Relaxed surfaces of KMnP (P63/mmc)

Miller indices refer to the conventional cell with roughly a = 4.2 Å, c = 10.2 Å. A slab's termination, or an adsorbate's site, needn't be the most stable one. Unless it was free, the lattice is the bulk crystal's, which may come from another functional.

A (10-11) slab (32 K, 32 Mn and 32 P atoms), relaxed in r2SCAN with the first 36 atoms held:
96
Lattice="8.3455 0 0 0 21.5801 0 0 0 29.3054" pbc="T T F"
P 4.162 1.56 12.66
P 8.335 1.56 12.66
P 2.097 12.35 12.66
P 6.27 12.35 12.66
K 0.002 9.554 12.935
K 4.175 9.554 12.935
K 2.084 20.344 12.935
K 6.257 20.344 12.935
P 2.097 6.758 13.209
P 6.27 6.758 13.209
P 4.162 17.548 13.209
P 8.335 17.548 13.209
Mn 0.002 6.344 14.36
Mn 4.175 6.344 14.36
Mn 2.084 17.134 14.36
Mn 6.257 17.134 14.36
K 2.084 3.541 14.653
K 6.257 3.541 14.653
K 0.002 14.331 14.653
K 4.175 14.331 14.653
Mn 0.002 0.738 14.945
Mn 4.175 0.738 14.945
Mn 2.084 11.528 14.945
Mn 6.257 11.528 14.945
P 2.097 0.324 16.097
P 6.27 0.324 16.097
P 4.162 11.114 16.097
P 8.335 11.114 16.097
K 2.084 8.318 16.371
K 6.257 8.318 16.371
K 0.002 19.108 16.371
K 4.175 19.108 16.371
P 4.162 5.522 16.645
P 8.335 5.522 16.645
P 2.097 16.312 16.645
P 6.27 16.312 16.645
K 6.244 5.836 8.025
K 4.188 16.626 8.025
K 1.989 9.666 8.195
K 0.098 20.456 8.195
K 6.347 9.904 8.383
K 4.085 20.694 8.383
P 2.094 1.737 9.249
P 8.338 12.527 9.249
P 6.277 2.818 9.464
P 4.155 13.608 9.464
P 8.314 7.8 9.723
P 2.118 18.59 9.723
P 4.207 7.981 9.754
P 6.225 18.771 9.754
Mn 8.265 1.804 10.035
Mn 2.167 12.594 10.035
Mn 4.211 1.884 10.055
Mn 6.221 12.674 10.055
Mn 2.082 7.612 10.835
Mn 0.004 18.403 10.835
Mn 6.263 7.643 10.926
Mn 4.169 18.433 10.926
K 0.085 4.92 11.17
K 4.119 4.989 11.154
K 2.001 15.71 11.17
K 6.313 15.779 11.154
Mn 2.106 1.681 11.623
Mn 8.325 12.471 11.623
Mn 6.284 2.033 11.736
Mn 4.147 12.823 11.736
Mn 2.112 5.05 17.57
Mn 8.32 15.84 17.57
Mn 6.279 5.401 17.683
Mn 4.153 16.191 17.683
K 4.258 2.162 18.135
K 6.174 12.952 18.135
K 8.292 2.093 18.151
K 2.14 12.884 18.151
Mn 8.342 10.23 18.379
Mn 2.09 21.02 18.379
Mn 4.177 10.26 18.471
Mn 6.255 21.05 18.471
Mn 0.038 5.198 19.251
Mn 4.092 5.279 19.271
Mn 2.048 15.989 19.251
Mn 6.34 16.069 19.271
P 2.052 9.891 19.551
P 6.291 10.072 19.582
P 0.034 20.681 19.551
P 4.141 20.862 19.582
P 2.104 4.264 19.841
P 8.328 15.054 19.841
P 6.267 5.345 20.057
P 4.165 16.135 20.057
K 8.258 7.968 20.923
K 2.174 18.758 20.923
K 4.27 8.206 21.11
K 6.162 18.996 21.11
K 2.071 1.246 21.281
K 0.015 12.036 21.281

A (11-24) slab (16 K, 16 Mn and 16 P atoms), relaxed in r2SCAN with the first 18 atoms held:
48
Lattice="7.3037 0 0 0 13.143 0 0 0 28.4644" pbc="T T F"
K 3.652 1.323 12.616
Mn 2.428 4.612 12.619
P 4.856 4.604 12.609
K 3.652 7.895 12.616
P 2.447 11.175 12.609
Mn 4.876 11.184 12.619
K 0 2.651 14.231
P 1.204 5.942 14.237
Mn 6.08 5.934 14.227
K 0 9.222 14.231
Mn 1.224 12.505 14.227
P 6.099 12.514 14.237
P 2.447 0.682 15.833
Mn 4.876 0.69 15.843
K 3.652 3.973 15.839
Mn 2.428 7.262 15.843
P 4.856 7.253 15.833
K 3.652 10.545 15.839
K 2.765 7.113 6.914
K 6.632 4.096 7.847
P 5.96 7.266 7.828
Mn 0.001 8.849 8.895
Mn 4.668 8.519 9.333
K 3.829 11.907 9.254
P 2.301 8.856 9.39
P 4.978 1.885 9.515
Mn 3.443 3.485 10.276
K 0.106 0.087 10.775
P 6.054 9.891 10.871
K 0.028 6.455 10.974
P 1.233 3.323 11.077
Mn 6.146 3.26 11.058
Mn 1.152 10.013 11.053
Mn 1.071 2.007 17.378
Mn 6.157 8.4 17.413
P 5.998 1.932 17.506
K 7.261 11.954 17.499
P 1.225 8.569 17.581
K 7.186 5.197 17.664
Mn 3.689 1.734 17.977
P 2.287 3.363 18.854
P 4.965 9.459 19.071
Mn 2.623 9.932 19.141
K 3.438 6.481 19.185
Mn 7.25 9.572 19.667
K 0.616 1.269 20.596
P 1.316 11.261 20.607
K 4.566 11.498 21.381
